Relaxed structures: Fm-3m VH2(111) on P6/mmm LaCu2(0001)

9 cells of VH2(111) on 4 of LaCu2(0001), with [1-10] along [11-20]; the film is strained by −3.4% and −3.4% in the plane and +1.9% along its normal. The learned potential PET-MAD placed the film on the substrate, for up to three pairs of terminations. DFT then relaxed up to 6 Å on each side of the interface, with the rest of the substrate held and the rest of the film rigid, and the same atoms of each slab alone.

The interface (24 Cu, 72 H, 12 La and 36 V atoms), relaxed in r2SCAN+rVV10:
144
Lattice="8.5666 0 0 -4.2833 7.4189 0 0 0 33.6" pbc="T T F"
La 2.144 3.703 6.998
La 6.427 3.703 6.998
La 0.002 7.413 6.998
La 4.285 7.413 6.998
Cu 2.146 1.233 8.631
Cu 6.429 1.233 8.631
Cu 0.002 2.469 8.634
Cu 4.286 2.469 8.634
Cu 0.004 4.942 8.631
Cu 4.288 4.942 8.631
Cu -2.139 6.179 8.634
Cu 2.144 6.179 8.634
La 2.135 3.703 10.59
La 6.418 3.703 10.59
La -0.007 7.413 10.59
La 4.277 7.413 10.59
Cu 2.142 1.223 12.442
Cu -0.02 2.471 12.444
Cu 4.282 2.471 12.44
Cu -2.152 6.165 12.438
Cu 6.429 1.228 12.461
Cu -0.003 4.927 12.459
Cu 4.293 4.927 12.463
Cu 2.131 6.175 12.517
La 2.142 3.675 14.34
La -4.264 7.412 14.34
La -0.027 7.417 14.345
La 6.424 3.694 14.458
Cu 2.139 6.171 15.822
Cu 2.128 1.232 15.98
Cu 6.428 1.188 16.24
Cu -0.027 2.469 16.241
Cu 4.316 2.464 16.235
Cu 0.031 4.941 16.242
Cu 4.245 4.948 16.243
Cu -2.135 6.133 16.235
H 2.157 4.427 17.61
H 0.671 7.001 17.605
H 3.645 7.002 17.611
H 0.741 2.016 17.743
H 3.567 2.012 17.741
H 5.003 4.501 17.749
H -2.127 6.989 17.746
H 6.438 2.003 17.772
H -0.684 4.507 17.767
V 2.155 6.145 18.342
V 2.154 1.2 18.511
V 5 1.177 18.502
V 7.875 1.179 18.501
V 0.749 3.676 18.501
V 3.572 3.675 18.497
V 6.447 3.667 18.487
V -0.687 6.165 18.503
V 5.003 6.153 18.499
H 6.44 0.334 19.116
H -0.689 2.841 19.144
H 5.014 2.842 19.141
H -2.122 5.321 19.142
H 0.763 5.34 19.117
H 3.555 5.337 19.118
H 0.735 0.371 19.156
H 3.575 0.379 19.156
H 2.162 2.843 19.155
H 2.162 6.141 20.244
H 2.156 1.199 20.329
H 5.016 1.199 20.306
H 7.868 1.198 20.306
H 0.729 3.671 20.306
H 3.593 3.669 20.305
H 6.445 3.668 20.288
H -0.698 6.141 20.307
H 5.019 6.138 20.306
V 0.729 0.368 20.983
V 3.587 0.372 20.981
V 6.442 0.363 20.953
V -0.7 2.848 20.984
V 2.162 2.85 20.982
V 5.026 2.847 20.983
V -2.12 5.308 20.984
V 0.739 5.324 20.953
V 3.588 5.318 20.957
H 0.733 2.021 21.634
H 3.594 2.022 21.634
H 6.446 2.01 21.633
H -0.684 4.497 21.633
H 2.163 4.5 21.628
H 5.014 4.495 21.634
H -2.122 6.961 21.634
H 0.736 6.965 21.627
H 3.584 6.962 21.628
H 0.737 0.369 22.793
H 3.593 0.369 22.793
H 6.448 0.369 22.793
H -0.691 2.842 22.793
H 2.165 2.842 22.793
H 5.02 2.842 22.793
H -2.119 5.315 22.793
H 0.737 5.315 22.793
H 3.593 5.315 22.793
V 0.736 2.019 23.441
V 3.592 2.019 23.441
V 6.447 2.019 23.441
V -0.692 4.492 23.441
V 2.164 4.492 23.441
V 5.019 4.492 23.441
V -2.119 6.965 23.441
V 0.736 6.965 23.441
V 3.592 6.965 23.441
H -0.689 1.193 24.1
H 2.166 1.193 24.1
H 5.022 1.193 24.1
H -2.117 3.666 24.1
H 0.738 3.666 24.1
H 3.594 3.666 24.1
H -3.545 6.139 24.1
H -0.689 6.139 24.1
H 2.166 6.139 24.1
H 0.744 2.01 25.253
H 3.599 2.01 25.253
H 6.455 2.01 25.253
H -0.684 4.483 25.253
H 2.172 4.483 25.253
H 5.027 4.483 25.253
H -2.112 6.956 25.253
H 0.744 6.956 25.253
H 3.599 6.956 25.253
V -0.681 1.185 25.86
V 2.174 1.185 25.86
V 5.03 1.185 25.86
V -2.109 3.658 25.86
V 0.746 3.658 25.86
V 3.602 3.658 25.86
V -3.537 6.131 25.86
V -0.681 6.131 25.86
V 2.174 6.131 25.86
H 0.747 0.36 26.7
H 3.602 0.36 26.7
H 6.458 0.36 26.7
H -0.681 2.833 26.7
H 2.174 2.833 26.7
H 5.03 2.833 26.7
H -2.109 5.306 26.7
H 0.747 5.306 26.7
H 3.602 5.306 26.7

The strained slab of Fm-3m VH2(111) alone (72 H and 36 V atoms), relaxed in r2SCAN+rVV10:
108
Lattice="8.5666 0 0 -4.2833 7.4189 0 0 0 22.4" pbc="T T F"
H 0.727 2.026 6.599
H 3.582 2.026 6.599
H 6.438 2.026 6.599
H -0.701 4.499 6.599
H 2.155 4.499 6.599
H 5.01 4.499 6.599
H -2.129 6.972 6.6
H 0.727 6.972 6.599
H 3.583 6.972 6.599
V 2.156 1.201 7.483
V 5.013 1.2 7.483
V 7.868 1.201 7.483
V 0.729 3.673 7.483
V 3.585 3.674 7.484
V 6.44 3.674 7.484
V -0.698 6.147 7.484
V 2.157 6.147 7.483
V 5.012 6.146 7.484
H 0.73 0.375 8.106
H 3.586 0.376 8.106
H 6.442 0.376 8.106
H -0.698 2.849 8.106
H 2.158 2.848 8.106
H 5.014 2.848 8.106
H -2.125 5.322 8.106
H 0.73 5.321 8.106
H 3.585 5.321 8.107
H 2.158 1.2 9.265
H 5.014 1.2 9.265
H 7.87 1.2 9.265
H 0.731 3.673 9.265
H 3.586 3.673 9.265
H 6.442 3.673 9.265
H -0.697 6.146 9.265
H 2.158 6.146 9.265
H 5.014 6.146 9.265
V 3.587 0.375 9.95
V 6.443 0.375 9.95
V 2.159 2.848 9.95
V 5.015 2.848 9.95
V -2.124 5.321 9.95
V 0.732 5.321 9.95
V 3.587 5.321 9.95
V 0.732 0.375 9.95
V -0.696 2.848 9.95
H 0.732 2.024 10.612
H 3.588 2.024 10.612
H 6.443 2.024 10.612
H -0.696 4.497 10.612
H 2.16 4.497 10.612
H 5.016 4.497 10.612
H -2.123 6.97 10.612
H 0.732 6.97 10.612
H 3.588 6.97 10.612
H 0.736 0.373 11.775
H 3.592 0.373 11.775
H 6.447 0.373 11.775
H -0.692 2.846 11.775
H 2.164 2.846 11.775
H 5.019 2.846 11.775
H -2.12 5.319 11.775
H 0.736 5.319 11.775
H 3.592 5.319 11.775
V 0.735 2.024 12.423
V 3.591 2.024 12.423
V 6.446 2.024 12.423
V -0.693 4.497 12.423
V 2.163 4.497 12.423
V 5.018 4.497 12.423
V -2.12 6.97 12.423
V 0.735 6.97 12.423
V 3.591 6.97 12.423
H -0.69 1.198 13.082
H 2.165 1.198 13.082
H 5.021 1.198 13.082
H -2.118 3.671 13.082
H 0.737 3.671 13.082
H 3.593 3.671 13.082
H -3.546 6.144 13.082
H -0.69 6.144 13.082
H 2.165 6.144 13.082
H 0.743 2.015 14.235
H 3.598 2.015 14.235
H 6.454 2.015 14.235
H -0.685 4.487 14.235
H 2.171 4.487 14.235
H 5.026 4.487 14.235
H -2.113 6.961 14.235
H 0.743 6.961 14.235
H 3.598 6.961 14.235
V -0.683 1.19 14.843
V 2.173 1.19 14.843
V 5.029 1.19 14.843
V -2.11 3.663 14.843
V 0.745 3.663 14.843
V 3.601 3.663 14.843
V -3.538 6.136 14.843
V -0.682 6.136 14.843
V 2.173 6.136 14.843
H 0.746 0.365 15.682
H 3.601 0.365 15.682
H 6.457 0.365 15.682
H -0.682 2.838 15.682
H 2.173 2.838 15.682
H 5.029 2.838 15.682
H -2.11 5.311 15.682
H 0.745 5.311 15.682
H 3.601 5.311 15.682

The interface (24 Cu, 72 H, 12 La and 36 V atoms), relaxed in r2SCAN+rVV10:
144
Lattice="8.5666 0 0 -4.2833 7.4189 0 0 0 33.6" pbc="T T F"
Cu 2.147 1.245 6.647
Cu 6.431 1.245 6.647
Cu 0.005 2.481 6.645
Cu 4.288 2.481 6.645
Cu 0.006 4.955 6.647
Cu 4.289 4.955 6.647
Cu -2.137 6.191 6.645
Cu 2.147 6.191 6.645
La 0.006 0.005 8.404
La 4.289 0.005 8.404
La -2.136 3.714 8.404
La 2.148 3.714 8.404
Cu 2.143 1.24 10.327
Cu 6.426 1.24 10.327
Cu -0.001 2.476 10.329
Cu 4.282 2.476 10.329
Cu 0.001 4.949 10.327
Cu 4.284 4.949 10.327
Cu -2.143 6.186 10.329
Cu 2.141 6.186 10.329
La 0.003 0.009 12.163
La 4.276 0.005 12.154
La 2.135 3.705 12.157
La 6.423 3.71 12.168
Cu 2.118 6.193 14.041
Cu 6.405 1.243 14.053
Cu 2.118 1.251 14.104
Cu -0.024 2.49 14.099
Cu 4.258 2.472 14.059
Cu -0.021 4.951 14.076
Cu 4.258 4.954 14.06
Cu -2.153 6.187 14.098
La 4.296 0.008 15.925
La 8.521 0.006 15.883
La 6.344 3.69 15.937
La 2.112 3.771 15.926
H 4.535 2.633 17.809
H 5.919 0.128 17.91
H -1.193 2.637 17.932
H -2.612 5.099 17.938
H 0.26 5.107 17.878
H 3.055 5.095 17.906
H 3.1 0.137 18.007
H 1.654 2.647 18.006
H 0.231 0.153 18.145
V 0.224 1.841 18.846
V 3.102 1.81 18.807
V 5.942 1.791 18.792
V -1.176 4.288 18.823
V 4.5 4.283 18.792
V -2.594 6.719 18.849
V 3.043 6.72 18.84
V 1.659 4.286 18.863
V 0.235 6.736 18.857
H 1.668 0.98 19.468
H 4.52 0.982 19.481
H 7.362 0.973 19.476
H 3.097 3.449 19.481
H 0.231 3.471 19.498
H 5.939 3.451 19.467
H -1.179 5.91 19.5
H 1.643 5.916 19.51
H 4.508 5.917 19.475
H 0.235 1.791 20.646
H 3.087 1.798 20.627
H 5.946 1.802 20.627
H 4.521 4.27 20.625
H -2.631 6.752 20.646
H -1.204 4.267 20.651
H 1.666 4.267 20.677
H 3.096 6.75 20.652
H 0.23 6.754 20.673
V 1.662 0.975 21.342
V 4.516 0.985 21.328
V 7.375 0.977 21.336
V 0.23 3.435 21.331
V 3.101 3.439 21.326
V 5.941 3.443 21.325
V -1.208 5.924 21.327
V 1.67 5.927 21.33
V 4.52 5.917 21.333
H 0.236 0.147 21.985
H 3.093 0.152 21.984
H 5.945 0.155 21.983
H -1.197 2.621 21.985
H 1.668 2.623 21.984
H 4.522 2.623 21.989
H -2.623 5.089 21.985
H 0.233 5.095 21.976
H 3.096 5.089 21.982
H 1.669 0.969 23.144
H 4.524 0.969 23.144
H 7.38 0.969 23.144
H 0.241 3.442 23.144
H 3.097 3.442 23.144
H 5.952 3.442 23.144
H -1.187 5.915 23.144
H 1.669 5.915 23.144
H 4.524 5.915 23.144
V 0.24 0.147 23.793
V 3.096 0.147 23.793
V 5.951 0.147 23.793
V -1.188 2.62 23.793
V 1.668 2.62 23.793
V 4.524 2.62 23.793
V -2.615 5.093 23.793
V 0.24 5.093 23.793
V 3.096 5.093 23.793
H 0.243 1.793 24.452
H 3.098 1.793 24.452
H 5.954 1.793 24.452
H -1.185 4.266 24.452
H 1.67 4.266 24.452
H 4.526 4.266 24.452
H -2.613 6.739 24.452
H 0.243 6.739 24.452
H 3.098 6.739 24.452
H 0.248 0.137 25.604
H 3.104 0.137 25.604
H 5.959 0.137 25.604
H -1.18 2.61 25.604
H 1.676 2.61 25.604
H 4.531 2.61 25.604
H -2.608 5.083 25.604
H 0.248 5.083 25.604
H 3.104 5.083 25.604
V 0.251 1.786 26.212
V 3.106 1.786 26.212
V 5.962 1.786 26.212
V -1.177 4.258 26.212
V 1.678 4.258 26.212
V 4.534 4.258 26.212
V -2.605 6.732 26.212
V 0.251 6.732 26.212
V 3.106 6.732 26.212
H 1.679 0.961 27.052
H 4.534 0.961 27.052
H 7.39 0.961 27.052
H 0.251 3.434 27.052
H 3.106 3.434 27.052
H 5.962 3.434 27.052
H -1.177 5.907 27.052
H 1.679 5.907 27.052
H 4.534 5.907 27.052
